Relaxed crystal structures

CsBa3Nb4O13 (P4/mmm), relaxed in r2SCAN:
{"group": "P4/mmm", "cell": {"a": 4.015, "c": 19.862}, "sites": [["Cs", "1d", 0.5, 0.5, 0.5], ["Ba", "1c", 0.5, 0.5, 0], ["Ba", "2h", 0.5, 0.5, 0.2205], ["Nb", "2g", 0, 0, 0.1072], ["Nb", "2g", 0, 0, 0.3341], ["O", "1a", 0, 0, 0], ["O", "4i", 0, 0.5, 0.1021], ["O", "2g", 0, 0, 0.2025], ["O", "4i", 0, 0.5, 0.3135], ["O", "2g", 0, 0, 0.4221]]}

BaNb3O6 (P6322), relaxed in r2SCAN:
{"group": "P6_322", "cell": {"a": 5.108, "c": 13.296}, "sites": [["Ba", "2c", "1/3", "2/3", 0.25], ["Nb", "6g", 0.3299, 0, 0], ["O", "12i", 0.6645, -0.0009, 0.0934]]}

RbBa4Nb11O22 (P4/mmm), relaxed in r2SCAN:
{"group": "P4/mmm", "cell": {"a": 4.128, "c": 31.654}, "sites": [["Rb", "1d", 0.5, 0.5, 0.5], ["Ba", "2h", 0.5, 0.5, 0.0653], ["Ba", "2h", 0.5, 0.5, 0.3326], ["Nb", "1a", 0, 0, 0], ["Nb", "2g", 0, 0, 0.1314], ["Nb", "4i", 0, 0.5, 0.195], ["Nb", "2g", 0, 0, 0.2624], ["Nb", "2g", 0, 0, 0.3996], ["O", "2f", 0, 0.5, 0], ["O", "2g", 0, 0, 0.0627], ["O", "4i", 0, 0.5, 0.1276], ["O", "2h", 0.5, 0.5, 0.1949], ["O", "4i", 0, 0.5, 0.2616], ["O", "2g", 0, 0, 0.3246], ["O", "4i", 0, 0.5, 0.3897], ["O", "2g", 0, 0, 0.4547]]}

Rb2Ba4Nb11O22 (I4/mmm), relaxed in r2SCAN:
{"group": "I4/mmm", "cell": {"a": 4.152, "c": 63.484}, "sites": [["Rb", "4e", 0, 0, 0.2713], ["Ba", "4e", 0, 0, 0.4019], ["Ba", "4e", 0, 0, 0.3368], ["Nb", "2a", 0, 0, 0], ["Nb", "8g", 0, 0.5, 0.0338], ["Nb", "4e", 0, 0, 0.0649], ["Nb", "4e", 0, 0, 0.1303], ["Nb", "4e", 0, 0, 0.1962], ["O", "4c", 0, 0.5, 0], ["O", "4e", 0, 0, 0.4676], ["O", "8g", 0, 0.5, 0.0668], ["O", "4e", 0, 0, 0.0992], ["O", "8g", 0, 0.5, 0.13], ["O", "4e", 0, 0, 0.1612], ["O", "8g", 0, 0.5, 0.1929], ["O", "4e", 0, 0, 0.2247]]}

RbBa4Nb13O22 (I4mm), relaxed in r2SCAN:
{"group": "I4mm", "cell": {"a": 4.176, "c": 63.06}, "sites": [["Rb", "2a", 0, 0, 0.7275], ["Ba", "2a", 0, 0, 0.5986], ["Ba", "2a", 0, 0, 0.6638], ["Ba", "2a", 0, 0, 0.4008], ["Ba", "2a", 0, 0, 0.2717], ["Nb", "2a", 0, 0, 0.0002], ["Nb", "4b", 0, 0.5, 0.034], ["Nb", "2a", 0, 0, 0.0653], ["Nb", "2a", 0, 0, 0.1308], ["Nb", "2a", 0, 0, 0.1967], ["Nb", "4b", 0, 0.5, 0.9661], ["Nb", "2a", 0, 0, 0.9344], ["Nb", "2a", 0, 0, 0.8678], ["Nb", "4b", 0, 0.5, 0.8359], ["Nb", "2a", 0, 0, 0.8033], ["O", "4b", 0, 0.5, 0.0002], ["O", "2a", 0, 0, 0.5329], ["O", "4b", 0, 0.5, 0.0672], ["O", "2a", 0, 0, 0.0996], ["O", "4b", 0, 0.5, 0.1306], ["O", "2a", 0, 0, 0.162], ["O", "4b", 0, 0.5, 0.1935], ["O", "2a", 0, 0, 0.2257], ["O", "2a", 0, 0, 0.4675], ["O", "4b", 0, 0.5, 0.933], ["O", "2a", 0, 0, 0.9011], ["O", "4b", 0, 0.5, 0.8694], ["O", "2a", 0, 0, 0.3357], ["O", "4b", 0, 0.5, 0.8021], ["O", "2a", 0, 0, 0.7709]]}

CsBa4Nb13O22 (I4mm), relaxed in r2SCAN:
{"group": "I4mm", "cell": {"a": 4.179, "c": 63.748}, "sites": [["Cs", "2a", 0, 0, 0.7614], ["Ba", "2a", 0, 0, 0.5649], ["Ba", "2a", 0, 0, 0.6949], ["Ba", "2a", 0, 0, 0.4358], ["Ba", "2a", 0, 0, 0.3076], ["Nb", "4b", 0, 0.5, 0.0003], ["Nb", "2a", 0, 0, 0.0321], ["Nb", "2a", 0, 0, 0.0976], ["Nb", "4b", 0, 0.5, 0.1295], ["Nb", "2a", 0, 0, 0.1615], ["Nb", "2a", 0, 0, 0.227], ["Nb", "2a", 0, 0, 0.9685], ["Nb", "2a", 0, 0, 0.903], ["Nb", "4b", 0, 0.5, 0.8712], ["Nb", "2a", 0, 0, 0.8391], ["O", "2a", 0, 0, 0.5003], ["O", "4b", 0, 0.5, 0.0335], ["O", "2a", 0, 0, 0.0648], ["O", "4b", 0, 0.5, 0.0963], ["O", "2a", 0, 0, 0.6293], ["O", "4b", 0, 0.5, 0.1625], ["O", "2a", 0, 0, 0.1941], ["O", "4b", 0, 0.5, 0.2246], ["O", "2a", 0, 0, 0.2559], ["O", "4b", 0, 0.5, 0.9671], ["O", "2a", 0, 0, 0.9357], ["O", "4b", 0, 0.5, 0.9043], ["O", "2a", 0, 0, 0.3711], ["O", "4b", 0, 0.5, 0.8378], ["O", "2a", 0, 0, 0.8072]]}

RbBa4TaNb12O22 (I4mm), relaxed in r2SCAN:
{"group": "I4mm", "cell": {"a": 4.174, "c": 63.058}, "sites": [["Rb", "2a", 0, 0, 0.7276], ["Ba", "2a", 0, 0, 0.5984], ["Ba", "2a", 0, 0, 0.6631], ["Ba", "2a", 0, 0, 0.4008], ["Ba", "2a", 0, 0, 0.2716], ["Nb", "2a", 0, 0, 0.0002], ["Nb", "4b", 0, 0.5, 0.034], ["Nb", "2a", 0, 0, 0.0652], ["Nb", "2a", 0, 0, 0.1306], ["Ta", "2a", 0, 0, 0.1962], ["Nb", "4b", 0, 0.5, 0.9661], ["Nb", "2a", 0, 0, 0.9344], ["Nb", "2a", 0, 0, 0.8678], ["Nb", "4b", 0, 0.5, 0.8358], ["Nb", "2a", 0, 0, 0.8032], ["O", "4b", 0, 0.5, 0.0002], ["O", "2a", 0, 0, 0.5329], ["O", "4b", 0, 0.5, 0.0672], ["O", "2a", 0, 0, 0.0997], ["O", "4b", 0, 0.5, 0.1308], ["O", "2a", 0, 0, 0.1623], ["O", "4b", 0, 0.5, 0.1934], ["O", "2a", 0, 0, 0.2255], ["O", "2a", 0, 0, 0.4675], ["O", "4b", 0, 0.5, 0.933], ["O", "2a", 0, 0, 0.9011], ["O", "4b", 0, 0.5, 0.8693], ["O", "2a", 0, 0, 0.3356], ["O", "4b", 0, 0.5, 0.802], ["O", "2a", 0, 0, 0.7708]]}

RbBa4Nb13O22 (P4/nmm), relaxed in r2SCAN:
{"group": "P4/nmm", "origin": 2, "cell": {"a": 4.176, "c": 63.059}, "sites": [["Rb", "2c", 0.25, 0.25, 0.5212], ["Ba", "2c", 0.25, 0.25, 0.9782], ["Ba", "2c", 0.25, 0.25, 0.8493], ["Ba", "2c", 0.25, 0.25, 0.7186], ["Ba", "2c", 0.25, 0.25, 0.587], ["Nb", "2c", 0.25, 0.25, 0.0531], ["Nb", "4f", 0.75, 0.25, 0.0855], ["Nb", "2c", 0.25, 0.25, 0.1176], ["Nb", "2c", 0.25, 0.25, 0.1838], ["Nb", "4f", 0.75, 0.25, 0.216], ["Nb", "2c", 0.25, 0.25, 0.2482], ["Nb", "2c", 0.25, 0.25, 0.3144], ["Nb", "4f", 0.75, 0.25, 0.3467], ["Nb", "2c", 0.25, 0.25, 0.3791], ["Nb", "2c", 0.25, 0.25, 0.4456], ["O", "2c", 0.25, 0.25, 0.0198], ["O", "4f", 0.75, 0.25, 0.0519], ["O", "2c", 0.25, 0.25, 0.9146], ["O", "4f", 0.75, 0.25, 0.119], ["O", "2c", 0.25, 0.25, 0.1508], ["O", "4f", 0.75, 0.25, 0.1825], ["O", "2c", 0.25, 0.25, 0.784], ["O", "4f", 0.75, 0.25, 0.2496], ["O", "2c", 0.25, 0.25, 0.2813], ["O", "4f", 0.75, 0.25, 0.3131], ["O", "2c", 0.25, 0.25, 0.6535], ["O", "4f", 0.75, 0.25, 0.3801], ["O", "2c", 0.25, 0.25, 0.4119], ["O", "4f", 0.75, 0.25, 0.443], ["O", "2c", 0.25, 0.25, 0.4744]]}
